Relaxed structures from a DFT study of these cases:
- a 2-atom Ir cluster on TiN(111), with a full layer of NH in the places of the next N
- a single Ir adatom on TiN(111), with a full layer of NH in the places of the next N
- a 3-atom Ir cluster on TiN(111), with a full layer of NH in the places of the next N
- a 4-atom Ir cluster on TiN(111), with a full layer of NH in the places of the next N
- a 5-atom Ir cluster on TiN(111), with a full layer of NH in the places of the next N
- a 6-atom Ir cluster on TiN(111), with a full layer of NH in the places of the next N

They can include metastable forms and reference structures, such as a clean host or a free molecule. Learned potentials proposed many of the starting structures, and made any amorphous part.

A slab (H12Ir4N48O12Ti48, net moment 6.9 μB), relaxed in r2SCAN+rVV10 with the first 48 atoms held:
124
Lattice="10.3475 0 0 -5.1737 8.9612 0 0 0 28.9" pbc="T T F"
O 1.725 0 2
O 6.898 0 2
O -0.862 1.494 2
O 4.311 1.494 2
O 1.725 2.987 2
O 6.898 2.987 2
O -0.862 4.481 2
O 4.311 4.481 2
O -3.449 5.974 2
O 1.725 5.974 2
O -0.862 7.468 2
O 4.311 7.468 2
Ti 3.449 0 2.95
Ti 8.623 0 2.95
Ti 0.862 1.494 2.95
Ti 6.036 1.494 2.95
Ti -1.725 2.987 2.95
Ti 3.449 2.987 2.95
Ti 0.862 4.481 2.95
Ti 6.036 4.481 2.95
Ti -1.725 5.974 2.95
Ti 3.449 5.974 2.95
Ti -4.312 7.468 2.95
Ti 0.862 7.468 2.95
N 0 0 4.17
N 5.174 0 4.17
N 2.587 1.494 4.17
N 7.761 1.494 4.17
N 0 2.987 4.17
N 5.174 2.987 4.17
N -2.587 4.481 4.17
N 2.587 4.481 4.17
N 0 5.974 4.17
N 5.174 5.974 4.17
N -2.587 7.468 4.17
N 2.587 7.468 4.17
Ti 1.725 0 5.389
Ti 6.898 0 5.389
Ti -0.862 1.494 5.389
Ti 4.311 1.494 5.389
Ti 1.725 2.987 5.389
Ti 6.898 2.987 5.389
Ti -0.862 4.481 5.389
Ti 4.311 4.481 5.389
Ti -3.449 5.974 5.389
Ti 1.725 5.974 5.389
Ti -0.862 7.468 5.389
Ti 4.311 7.468 5.389
N 3.449 0.001 6.607
N 8.621 0 6.603
N 0.865 1.496 6.604
N 6.035 1.492 6.606
N -1.723 2.986 6.605
N 3.451 2.988 6.605
N 0.862 4.482 6.606
N 6.038 4.478 6.604
N -1.724 5.973 6.607
N 3.448 5.974 6.603
N -4.311 7.468 6.602
N 0.859 7.468 6.607
Ti 0.002 0.003 7.804
Ti 5.171 0 7.826
Ti 2.591 1.501 7.818
Ti 7.76 1.494 7.817
Ti 0.002 2.99 7.82
Ti 5.175 2.984 7.82
Ti -2.582 4.473 7.818
Ti 2.586 4.479 7.817
Ti -0.003 5.974 7.826
Ti 5.176 5.971 7.804
Ti -2.588 7.467 7.812
Ti 2.582 7.468 7.81
N 6.898 0.001 9.045
N -0.864 1.496 9.038
N 1.724 2.986 9.049
N 6.898 2.988 9.049
N 4.309 4.478 9.038
N -3.448 5.976 9.035
N 1.724 5.974 9.045
N 4.316 7.468 9.026
N -3.448 8.96 9.036
N 4.31 1.492 9.053
N -0.863 4.482 9.053
N -0.86 7.468 9.052
Ti 8.624 0.003 10.272
Ti 0.854 1.484 10.277
Ti 6.039 1.5 10.294
Ti -1.729 2.997 10.295
Ti 3.445 2.978 10.295
Ti 0.865 4.475 10.294
Ti 6.028 4.492 10.276
Ti -1.724 5.986 10.297
Ti 3.451 5.972 10.272
Ti 0.884 7.468 10.304
Ti 6.021 7.468 10.289
Ti -1.724 8.951 10.297
N 5.178 0.001 11.349
N 2.581 1.486 11.346
N 7.766 1.493 11.346
N -0.001 2.981 11.347
N 5.173 2.994 11.347
N 2.592 4.481 11.346
N 7.754 4.488 11.346
N 0.005 5.973 11.349
N 5.171 5.977 11.311
N -2.59 7.468 11.335
N 2.597 7.468 11.325
N 5.171 8.959 11.311
H 10.322 0.002 12.366
H 2.531 1.446 12.362
H 7.815 1.428 12.362
H 0.004 2.929 12.363
H 5.178 3.048 12.363
H 2.642 4.548 12.361
H 7.704 4.529 12.362
H 0.005 5.989 12.365
H 5.151 5.969 12.365
H -2.787 7.468 12.359
H 2.778 7.466 12.358
H 0.004 8.947 12.365
Ir 10.225 0.147 14.548
Ir 5.06 5.817 14.547
Ir -3.644 7.467 14.566
Ir 3.409 7.457 14.561

A slab (H12Ir4N48O12Ti48, net moment 6.9 μB), relaxed in r2SCAN+rVV10 with the first 48 atoms held:
124
Lattice="10.3475 0 0 -5.1737 8.9612 0 0 0 28.9" pbc="T T F"
O 1.725 0 2
O 6.898 0 2
O -0.862 1.494 2
O 4.311 1.494 2
O 1.725 2.987 2
O 6.898 2.987 2
O -0.862 4.481 2
O 4.311 4.481 2
O -3.449 5.974 2
O 1.725 5.974 2
O -0.862 7.468 2
O 4.311 7.468 2
Ti 3.449 0 2.95
Ti 8.623 0 2.95
Ti 0.862 1.494 2.95
Ti 6.036 1.494 2.95
Ti -1.725 2.987 2.95
Ti 3.449 2.987 2.95
Ti 0.862 4.481 2.95
Ti 6.036 4.481 2.95
Ti -1.725 5.974 2.95
Ti 3.449 5.974 2.95
Ti -4.312 7.468 2.95
Ti 0.862 7.468 2.95
N 0 0 4.17
N 5.174 0 4.17
N 2.587 1.494 4.17
N 7.761 1.494 4.17
N 0 2.987 4.17
N 5.174 2.987 4.17
N -2.587 4.481 4.17
N 2.587 4.481 4.17
N 0 5.974 4.17
N 5.174 5.974 4.17
N -2.587 7.468 4.17
N 2.587 7.468 4.17
Ti 1.725 0 5.389
Ti 6.898 0 5.389
Ti -0.862 1.494 5.389
Ti 4.311 1.494 5.389
Ti 1.725 2.987 5.389
Ti 6.898 2.987 5.389
Ti -0.862 4.481 5.389
Ti 4.311 4.481 5.389
Ti -3.449 5.974 5.389
Ti 1.725 5.974 5.389
Ti -0.862 7.468 5.389
Ti 4.311 7.468 5.389
N 8.625 0.003 6.606
N 0.863 1.493 6.606
N 6.038 1.494 6.606
N -1.726 2.988 6.607
N 3.45 2.984 6.603
N 0.862 4.481 6.602
N 6.034 4.48 6.604
N -1.728 5.974 6.604
N 3.45 5.976 6.602
N -4.312 7.469 6.606
N 0.863 7.469 6.603
N -1.725 8.959 6.604
Ti 0.003 0.004 7.825
Ti 5.173 0.002 7.817
Ti 2.591 1.486 7.817
Ti 7.762 1.497 7.826
Ti 0.001 2.988 7.812
Ti 5.175 2.984 7.819
Ti 2.589 4.477 7.804
Ti 7.751 4.481 7.818
Ti -0.003 5.974 7.804
Ti 5.174 5.975 7.816
Ti -2.59 7.467 7.82
Ti 2.59 7.471 7.81
N 6.898 0.001 9.045
N 4.311 1.495 9.048
N 1.723 2.987 9.035
N -0.862 4.479 9.035
N 4.315 4.481 9.037
N -3.448 5.974 9.048
N 1.723 5.971 9.025
N -0.863 7.471 9.038
N 4.312 7.469 9.045
N 1.724 0.002 9.052
N 9.484 1.492 9.051
N 6.9 2.987 9.052
Ti 3.443 0.01 10.292
Ti 0.853 1.497 10.297
Ti 6.03 1.498 10.293
Ti -1.713 2.982 10.297
Ti 3.444 2.999 10.273
Ti 0.871 4.494 10.288
Ti 6.046 4.48 10.292
Ti -1.71 5.978 10.279
Ti 3.449 5.971 10.271
Ti 0.86 7.472 10.272
Ti 6.038 7.461 10.292
Ti 3.438 8.943 10.303
N 2.584 1.503 11.346
N 7.758 1.491 11.348
N 0.001 2.99 11.334
N 5.169 2.992 11.346
N -2.577 4.483 11.345
N 2.586 4.485 11.31
N 0.003 5.975 11.31
N 5.171 5.97 11.346
N -2.58 7.465 11.346
N 2.582 7.46 11.325
N -0.002 8.956 11.346
N 5.173 8.957 11.348
H 10.333 0.002 12.364
H 7.772 1.482 12.364
H 2.575 1.568 12.361
H 5.119 3.014 12.362
H 0.101 3.161 12.359
H -2.521 4.504 12.361
H 2.602 4.499 12.365
H 0.008 5.997 12.365
H 5.09 5.959 12.361
H 2.491 7.301 12.358
H -2.542 7.439 12.362
H 0.027 8.884 12.361
Ir 2.78 4.511 14.543
Ir -0.073 6.152 14.548
Ir 0.532 3.904 14.566
Ir 2.175 6.759 14.56

A slab (H12Ir4N48O12Ti48, net moment 0.1 μB), relaxed in r2SCAN+rVV10 with the first 48 atoms held:
124
Lattice="10.3475 0 0 -5.1737 8.9612 0 0 0 28.9" pbc="T T F"
O 1.725 0 2
O 6.898 0 2
O -0.862 1.494 2
O 4.311 1.494 2
O 1.725 2.987 2
O 6.898 2.987 2
O -0.862 4.481 2
O 4.311 4.481 2
O -3.449 5.974 2
O 1.725 5.974 2
O -0.862 7.468 2
O 4.311 7.468 2
Ti 3.449 0 2.95
Ti 8.623 0 2.95
Ti 0.862 1.494 2.95
Ti 6.036 1.494 2.95
Ti -1.725 2.987 2.95
Ti 3.449 2.987 2.95
Ti 0.862 4.481 2.95
Ti 6.036 4.481 2.95
Ti -1.725 5.974 2.95
Ti 3.449 5.974 2.95
Ti -4.312 7.468 2.95
Ti 0.862 7.468 2.95
N 0 0 4.17
N 5.174 0 4.17
N 2.587 1.494 4.17
N 7.761 1.494 4.17
N 0 2.987 4.17
N 5.174 2.987 4.17
N -2.587 4.481 4.17
N 2.587 4.481 4.17
N 0 5.974 4.17
N 5.174 5.974 4.17
N -2.587 7.468 4.17
N 2.587 7.468 4.17
Ti 1.725 0 5.389
Ti 6.898 0 5.389
Ti -0.862 1.494 5.389
Ti 4.311 1.494 5.389
Ti 1.725 2.987 5.389
Ti 6.898 2.987 5.389
Ti -0.862 4.481 5.389
Ti 4.311 4.481 5.389
Ti -3.449 5.974 5.389
Ti 1.725 5.974 5.389
Ti -0.862 7.468 5.389
Ti 4.311 7.468 5.389
N 0.86 1.497 6.599
N 6.033 1.491 6.599
N -1.726 2.991 6.6
N 3.446 2.99 6.611
N 0.867 4.485 6.617
N 6.031 4.485 6.605
N -1.724 5.974 6.602
N 3.451 5.974 6.617
N 0.867 7.463 6.617
N 6.031 7.464 6.605
N -1.726 8.957 6.6
N 3.446 8.959 6.611
Ti 0.008 0.001 7.806
Ti 5.165 0.013 7.815
Ti 2.57 1.477 7.809
Ti 7.744 1.51 7.809
Ti -0.008 2.975 7.816
Ti 5.182 2.987 7.806
Ti 7.756 4.486 7.814
Ti -0.016 5.974 7.818
Ti 5.178 5.974 7.844
Ti -2.591 7.463 7.814
Ti 2.587 4.498 7.854
Ti 2.587 7.451 7.854
N 1.72 0.001 9.037
N 4.308 1.499 9.032
N 9.481 1.488 9.032
N 1.706 2.989 9.031
N 6.894 2.986 9.037
N -0.852 4.478 9.039
N -0.852 7.47 9.039
N 1.706 8.96 9.03
N 4.308 4.516 9.076
N -3.432 5.974 9.054
N 1.755 5.974 9.107
N 4.308 7.433 9.075
Ti 8.651 0.046 10.193
Ti 3.477 2.941 10.193
Ti 6.048 4.421 10.233
Ti -1.739 5.974 10.248
Ti -4.3 7.527 10.232
Ti 0.869 1.509 10.292
Ti 6.043 1.478 10.292
Ti -1.727 3 10.26
Ti 0.85 4.473 10.309
Ti 0.85 7.475 10.308
Ti -1.727 8.949 10.26
Ti 3.541 5.974 10.521
N -0.01 0.021 11.329
N 2.591 1.49 11.33
N 7.765 1.498 11.33
N 5.164 2.966 11.329
N -2.578 4.478 11.346
N -2.578 7.471 11.346
N 5.163 0.005 11.353
N -0.011 2.982 11.353
N 2.539 4.348 11.383
N 2.539 7.6 11.382
N -0.059 5.974 11.474
N 5.348 5.974 11.582
H 6.31 5.978 11.935
H 2.791 3.796 12.219
H 2.791 8.152 12.219
H 2.628 1.476 12.345
H 7.801 1.512 12.345
H 5.119 3.054 12.343
H -0.68 5.974 12.281
H 5.12 8.894 12.343
H 0 3.014 12.369
H 7.759 4.385 12.359
H -2.587 7.565 12.358
H 0 8.934 12.369
Ir 1.859 5.974 12.451
Ir 4.185 5.974 13.208
Ir 2.475 4.778 14.588
Ir 2.476 7.17 14.588

A slab (H12Ir4N48O12Ti48, net moment 3.1 μB), relaxed in r2SCAN+rVV10 with the first 48 atoms held:
124
Lattice="10.3475 0 0 -5.1737 8.9612 0 0 0 28.9" pbc="T T F"
O 1.725 0 2
O 6.898 0 2
O -0.862 1.494 2
O 4.311 1.494 2
O 1.725 2.987 2
O 6.898 2.987 2
O -0.862 4.481 2
O 4.311 4.481 2
O -3.449 5.974 2
O 1.725 5.974 2
O -0.862 7.468 2
O 4.311 7.468 2
Ti 3.449 0 2.95
Ti 8.623 0 2.95
Ti 0.862 1.494 2.95
Ti 6.036 1.494 2.95
Ti -1.725 2.987 2.95
Ti 3.449 2.987 2.95
Ti 0.862 4.481 2.95
Ti 6.036 4.481 2.95
Ti -1.725 5.974 2.95
Ti 3.449 5.974 2.95
Ti -4.312 7.468 2.95
Ti 0.862 7.468 2.95
N 0 0 4.17
N 5.174 0 4.17
N 2.587 1.494 4.17
N 7.761 1.494 4.17
N 0 2.987 4.17
N 5.174 2.987 4.17
N -2.587 4.481 4.17
N 2.587 4.481 4.17
N 0 5.974 4.17
N 5.174 5.974 4.17
N -2.587 7.468 4.17
N 2.587 7.468 4.17
Ti 1.725 0 5.389
Ti 6.898 0 5.389
Ti -0.862 1.494 5.389
Ti 4.311 1.494 5.389
Ti 1.725 2.987 5.389
Ti 6.898 2.987 5.389
Ti -0.862 4.481 5.389
Ti 4.311 4.481 5.389
Ti -3.449 5.974 5.389
Ti 1.725 5.974 5.389
Ti -0.862 7.468 5.389
Ti 4.311 7.468 5.389
N 8.625 0.003 6.601
N 0.863 1.494 6.604
N 6.032 1.493 6.606
N -1.723 2.99 6.609
N 3.45 2.983 6.607
N 0.863 4.483 6.601
N 6.034 4.478 6.617
N -1.727 5.971 6.616
N 3.45 5.977 6.61
N 0.861 7.467 6.6
N 6.035 7.465 6.617
N -1.729 8.955 6.607
Ti 10.335 0.013 7.825
Ti 2.584 1.484 7.827
Ti 7.754 1.491 7.807
Ti 0.011 2.998 7.821
Ti 5.163 2.971 7.83
Ti 2.587 4.467 7.811
Ti 7.749 4.481 7.849
Ti 0.017 5.971 7.823
Ti 5.182 5.965 7.848
Ti -2.59 7.46 7.844
Ti 2.583 7.49 7.814
Ti -0.008 8.952 7.821
N 6.901 0.005 9.04
N 9.478 1.503 9.044
N 1.724 2.988 9.047
N 6.883 2.995 9.049
N -0.858 4.489 9.043
N 1.736 5.973 9.039
N -0.863 7.46 9.046
N 4.321 7.479 9.039
N -3.457 8.956 9.05
N 4.305 1.487 9.053
N 4.324 4.463 9.052
N 6.884 5.95 9.107
Ti 3.468 0.032 10.244
Ti 6.077 1.47 10.219
Ti 8.643 2.94 10.217
Ti 3.391 5.972 10.199
Ti 0.881 1.488 10.278
Ti 3.419 3.008 10.262
Ti 0.847 4.475 10.298
Ti -1.688 5.979 10.282
Ti -4.312 7.504 10.297
Ti 0.846 7.479 10.268
Ti 3.454 8.948 10.295
Ti 6.024 4.449 10.364
N 7.77 1.498 11.34
N -0.006 2.986 11.346
N 2.576 4.503 11.337
N 2.584 7.464 11.339
N 0 0.007 11.365
N 5.172 0.01 11.36
N 2.589 1.488 11.355
N -2.537 4.484 11.408
N 0.007 5.983 11.362
N 5.124 6.029 11.389
N -2.578 7.456 11.435
N 5.114 2.952 11.557
H 4.981 2.032 12.009
H 4.424 6.058 12.138
H -2.192 3.924 12.191
H -2.249 7.961 12.256
H 2.581 1.537 12.371
H 7.713 1.525 12.355
H 0.015 2.929 12.36
H 2.682 4.474 12.35
H -0.007 5.979 12.378
H 2.536 7.443 12.354
H 0.074 8.888 12.371
H 5.188 8.928 12.381
Ir 6.742 5.853 12.639
Ir 5.513 3.891 13.371
Ir -3.59 6.656 14.809
Ir 5.599 4.763 15.51

A slab (H12Ir4N48O12Ti48, net moment 0.3 μB), relaxed in r2SCAN+rVV10 with the first 48 atoms held:
124
Lattice="10.3475 0 0 -5.1737 8.9612 0 0 0 28.9" pbc="T T F"
O 1.725 0 2
O 6.898 0 2
O -0.862 1.494 2
O 4.311 1.494 2
O 1.725 2.987 2
O 6.898 2.987 2
O -0.862 4.481 2
O 4.311 4.481 2
O -3.449 5.974 2
O 1.725 5.974 2
O -0.862 7.468 2
O 4.311 7.468 2
Ti 3.449 0 2.95
Ti 8.623 0 2.95
Ti 0.862 1.494 2.95
Ti 6.036 1.494 2.95
Ti -1.725 2.987 2.95
Ti 3.449 2.987 2.95
Ti 0.862 4.481 2.95
Ti 6.036 4.481 2.95
Ti -1.725 5.974 2.95
Ti 3.449 5.974 2.95
Ti -4.312 7.468 2.95
Ti 0.862 7.468 2.95
N 0 0 4.17
N 5.174 0 4.17
N 2.587 1.494 4.17
N 7.761 1.494 4.17
N 0 2.987 4.17
N 5.174 2.987 4.17
N -2.587 4.481 4.17
N 2.587 4.481 4.17
N 0 5.974 4.17
N 5.174 5.974 4.17
N -2.587 7.468 4.17
N 2.587 7.468 4.17
Ti 1.725 0 5.389
Ti 6.898 0 5.389
Ti -0.862 1.494 5.389
Ti 4.311 1.494 5.389
Ti 1.725 2.987 5.389
Ti 6.898 2.987 5.389
Ti -0.862 4.481 5.389
Ti 4.311 4.481 5.389
Ti -3.449 5.974 5.389
Ti 1.725 5.974 5.389
Ti -0.862 7.468 5.389
Ti 4.311 7.468 5.389
N 8.615 0 6.613
N 0.861 1.49 6.606
N 6.04 1.5 6.617
N -1.718 2.99 6.608
N 3.453 2.985 6.607
N 0.866 4.475 6.613
N 6.034 4.488 6.608
N -1.72 5.978 6.606
N 3.443 5.975 6.615
N 0.865 7.466 6.612
N 6.023 7.467 6.599
N -1.723 8.96 6.612
Ti 2.581 1.506 7.813
Ti 7.771 1.503 7.832
Ti 0.009 2.976 7.843
Ti 5.167 3.011 7.837
Ti -2.585 4.482 7.821
Ti 2.594 4.465 7.833
Ti 0.001 5.968 7.833
Ti 5.163 5.987 7.843
Ti -2.615 7.46 7.8
Ti 2.577 7.469 7.85
Ti 0.007 8.953 7.824
Ti 5.167 8.956 7.83
N 4.308 1.506 9.022
N -0.849 4.483 9.04
N -3.448 5.982 9.037
N -0.865 7.449 9.011
N -3.473 8.955 9.017
N -0.85 1.496 9.055
N 1.748 2.977 9.067
N 6.901 2.984 9.05
N 4.309 4.486 9.06
N 1.72 5.98 9.072
N 4.295 7.475 9.065
N 1.723 8.954 9.06
Ti 8.646 0.013 10.24
Ti -1.784 8.929 10.201
Ti 0.845 1.477 10.268
Ti 6.033 1.472 10.26
Ti -1.703 3.041 10.259
Ti 3.468 2.981 10.293
Ti 0.883 4.46 10.284
Ti 6.057 4.494 10.26
Ti 3.468 5.918 10.256
Ti -1.726 5.981 10.267
Ti 6.013 7.462 10.282
Ti 0.914 7.438 10.441
N -0.083 8.914 11.092
N -2.564 4.519 11.334
N 10.339 0.009 11.376
N 0.024 2.971 11.363
N 2.609 4.456 11.376
N -0.01 5.923 11.359
N 5.165 5.988 11.375
N -2.593 7.456 11.366
N 2.722 1.456 11.533
N 7.798 1.63 11.483
N 5.271 3.054 11.456
N 2.588 7.539 11.601
H 8.477 1.173 12.104
H 3.353 7.145 12.161
H 2.062 1.699 12.272
H 4.747 3.288 12.307
H 7.712 4.411 12.342
H -0.071 3.006 12.373
H 2.538 4.509 12.389
H -0.115 5.93 12.372
H 5.259 5.886 12.382
H -2.672 7.35 12.38
H -5.106 8.9 12.389
Ir 4.168 0.326 12.737
Ir 6.272 1.62 12.879
Ir 1.36 8.15 13.169
H 0.863 7.987 14.825
Ir 5.282 0.597 14.903

A slab (H12Ir4N48O12Ti48, net moment 7.1 μB), relaxed in RPBE with the first 48 atoms held:
124
Lattice="10.3475 0 0 -5.1737 8.9612 0 0 0 28.9" pbc="T T F"
O 1.725 0 2
O 6.898 0 2
O -0.862 1.494 2
O 4.311 1.494 2
O 1.725 2.987 2
O 6.898 2.987 2
O -0.862 4.481 2
O 4.311 4.481 2
O -3.449 5.974 2
O 1.725 5.974 2
O -0.862 7.468 2
O 4.311 7.468 2
Ti 3.449 0 2.95
Ti 8.623 0 2.95
Ti 0.862 1.494 2.95
Ti 6.036 1.494 2.95
Ti -1.725 2.987 2.95
Ti 3.449 2.987 2.95
Ti 0.862 4.481 2.95
Ti 6.036 4.481 2.95
Ti -1.725 5.974 2.95
Ti 3.449 5.974 2.95
Ti -4.312 7.468 2.95
Ti 0.862 7.468 2.95
N 0 0 4.17
N 5.174 0 4.17
N 2.587 1.494 4.17
N 7.761 1.494 4.17
N 0 2.987 4.17
N 5.174 2.987 4.17
N -2.587 4.481 4.17
N 2.587 4.481 4.17
N 0 5.974 4.17
N 5.174 5.974 4.17
N -2.587 7.468 4.17
N 2.587 7.468 4.17
Ti 1.725 0 5.389
Ti 6.898 0 5.389
Ti -0.862 1.494 5.389
Ti 4.311 1.494 5.389
Ti 1.725 2.987 5.389
Ti 6.898 2.987 5.389
Ti -0.862 4.481 5.389
Ti 4.311 4.481 5.389
Ti -3.449 5.974 5.389
Ti 1.725 5.974 5.389
Ti -0.862 7.468 5.389
Ti 4.311 7.468 5.389
N 3.45 0.001 6.64
N 8.622 0 6.637
N 0.864 1.495 6.638
N 6.036 1.493 6.64
N -1.724 2.987 6.639
N 3.45 2.988 6.639
N 0.862 4.482 6.64
N 6.037 4.48 6.639
N -1.724 5.974 6.64
N 3.448 5.975 6.638
N -4.311 7.468 6.636
N 0.861 7.468 6.64
Ti 0.001 0 7.869
Ti 5.173 0 7.882
Ti 2.59 1.499 7.875
Ti 7.762 1.493 7.878
Ti 0.002 2.988 7.877
Ti 5.176 2.987 7.878
Ti -2.584 4.476 7.877
Ti 2.588 4.482 7.879
Ti -0.001 5.975 7.883
Ti 5.175 5.975 7.87
Ti -2.588 7.468 7.874
Ti 2.584 7.468 7.874
N 1.725 -0.001 9.113
N 6.899 0 9.122
N -0.863 1.495 9.115
N 4.311 1.493 9.124
N 1.725 2.988 9.122
N 6.899 2.987 9.122
N -0.863 4.482 9.125
N 4.311 4.48 9.118
N -3.449 5.975 9.115
N 1.726 5.975 9.123
N -0.86 7.468 9.123
N 4.314 7.468 9.112
Ti 8.627 0.002 10.369
Ti 0.857 1.486 10.367
Ti 6.039 1.498 10.386
Ti -1.728 2.995 10.386
Ti 3.445 2.978 10.387
Ti 0.863 4.476 10.387
Ti 6.029 4.49 10.372
Ti -1.726 5.985 10.386
Ti 3.452 5.973 10.373
Ti 0.877 7.468 10.392
Ti 6.03 7.468 10.381
Ti -1.725 8.953 10.382
N 0.001 0.001 11.453
N 5.177 0.001 11.468
N 2.584 1.488 11.463
N 7.763 1.496 11.466
N -0.002 2.984 11.466
N 5.173 2.989 11.466
N -2.59 4.485 11.465
N 2.588 4.478 11.467
N 0.002 5.974 11.469
N 5.174 5.974 11.457
N -2.587 7.47 11.463
N 2.593 7.469 11.464
H 0.016 0.004 12.489
H 2.537 1.442 12.484
H 7.801 1.456 12.487
H 0.008 2.931 12.486
H 5.18 3.027 12.487
H 2.621 4.514 12.488
H 7.722 4.524 12.486
H -0.007 5.984 12.49
H 5.194 5.999 12.493
H -2.687 7.488 12.498
H 2.701 7.479 12.488
H -0.014 8.953 12.489
Ir -3.347 7.569 15.005
Ir 0.164 0.274 15.102
Ir 5.33 5.911 15.096
Ir 3.669 7.577 15.209

A slab (H12Ir4N48O12Ti48, net moment 3.9 μB), relaxed in PBEsol with the first 48 atoms held:
124
Lattice="10.3475 0 0 -5.1737 8.9612 0 0 0 28.9" pbc="T T F"
O 1.725 0 2
O 6.898 0 2
O -0.862 1.494 2
O 4.311 1.494 2
O 1.725 2.987 2
O 6.898 2.987 2
O -0.862 4.481 2
O 4.311 4.481 2
O -3.449 5.974 2
O 1.725 5.974 2
O -0.862 7.468 2
O 4.311 7.468 2
Ti 3.449 0 2.95
Ti 8.623 0 2.95
Ti 0.862 1.494 2.95
Ti 6.036 1.494 2.95
Ti -1.725 2.987 2.95
Ti 3.449 2.987 2.95
Ti 0.862 4.481 2.95
Ti 6.036 4.481 2.95
Ti -1.725 5.974 2.95
Ti 3.449 5.974 2.95
Ti -4.312 7.468 2.95
Ti 0.862 7.468 2.95
N 0 0 4.17
N 5.174 0 4.17
N 2.587 1.494 4.17
N 7.761 1.494 4.17
N 0 2.987 4.17
N 5.174 2.987 4.17
N -2.587 4.481 4.17
N 2.587 4.481 4.17
N 0 5.974 4.17
N 5.174 5.974 4.17
N -2.587 7.468 4.17
N 2.587 7.468 4.17
Ti 1.725 0 5.389
Ti 6.898 0 5.389
Ti -0.862 1.494 5.389
Ti 4.311 1.494 5.389
Ti 1.725 2.987 5.389
Ti 6.898 2.987 5.389
Ti -0.862 4.481 5.389
Ti 4.311 4.481 5.389
Ti -3.449 5.974 5.389
Ti 1.725 5.974 5.389
Ti -0.862 7.468 5.389
Ti 4.311 7.468 5.389
N 3.449 0.001 6.594
N 8.621 -0.001 6.589
N 0.865 1.495 6.59
N 6.036 1.491 6.591
N -1.722 2.986 6.59
N 3.451 2.989 6.59
N 0.862 4.483 6.591
N 6.039 4.479 6.59
N -1.725 5.973 6.594
N 3.448 5.975 6.589
N -4.311 7.468 6.589
N 0.858 7.468 6.594
Ti 0.003 0.003 7.78
Ti 5.171 0.002 7.803
Ti 2.594 1.504 7.793
Ti 7.76 1.495 7.793
Ti 0.004 2.991 7.793
Ti 5.177 2.983 7.793
Ti -2.579 4.47 7.793
Ti 2.586 4.479 7.793
Ti -0.003 5.973 7.802
Ti 5.176 5.972 7.78
Ti -2.589 7.468 7.789
Ti 2.58 7.468 7.785
N 6.898 0.002 9.012
N 4.31 1.49 9.021
N 9.481 1.496 9
N 1.723 2.986 9.014
N 6.897 2.989 9.014
N -0.864 4.485 9.021
N 4.307 4.478 9
N -3.447 5.979 9
N 1.724 5.973 9.012
N -0.858 7.468 9.018
N 4.32 7.468 8.992
N -3.447 8.957 9.001
Ti 0.85 1.479 10.222
Ti 6.024 4.496 10.222
Ti 3.45 5.976 10.229
Ti 3.45 8.96 10.229
Ti 6.038 1.502 10.255
Ti -1.732 2.998 10.251
Ti 3.442 2.977 10.251
Ti 0.864 4.472 10.255
Ti -1.727 5.993 10.262
Ti 0.895 7.468 10.263
Ti 6.015 7.468 10.27
Ti -1.728 8.942 10.262
N -0.003 0.007 11.261
N 5.18 0.002 11.305
N 2.579 1.485 11.297
N 7.767 1.496 11.302
N -0.003 2.978 11.3
N 5.17 2.997 11.3
N 2.593 4.479 11.303
N 7.753 4.489 11.297
N 0.007 5.973 11.305
N 5.17 5.968 11.261
N -2.586 7.468 11.3
N 2.6 7.468 11.285
H 2.505 1.427 12.32
H 7.844 1.405 12.325
H 0.002 2.881 12.324
H 5.176 3.095 12.324
H 7.678 4.547 12.32
H 2.671 4.57 12.325
H 0.01 5.994 12.33
H 0.009 8.942 12.33
H 10.31 0.051 12.354
H 5.137 5.922 12.354
H -2.829 7.468 12.361
H 2.805 7.467 12.359
Ir 10.232 0.13 14.375
Ir 5.059 5.842 14.373
Ir -3.656 7.467 14.356
Ir 3.425 7.466 14.378
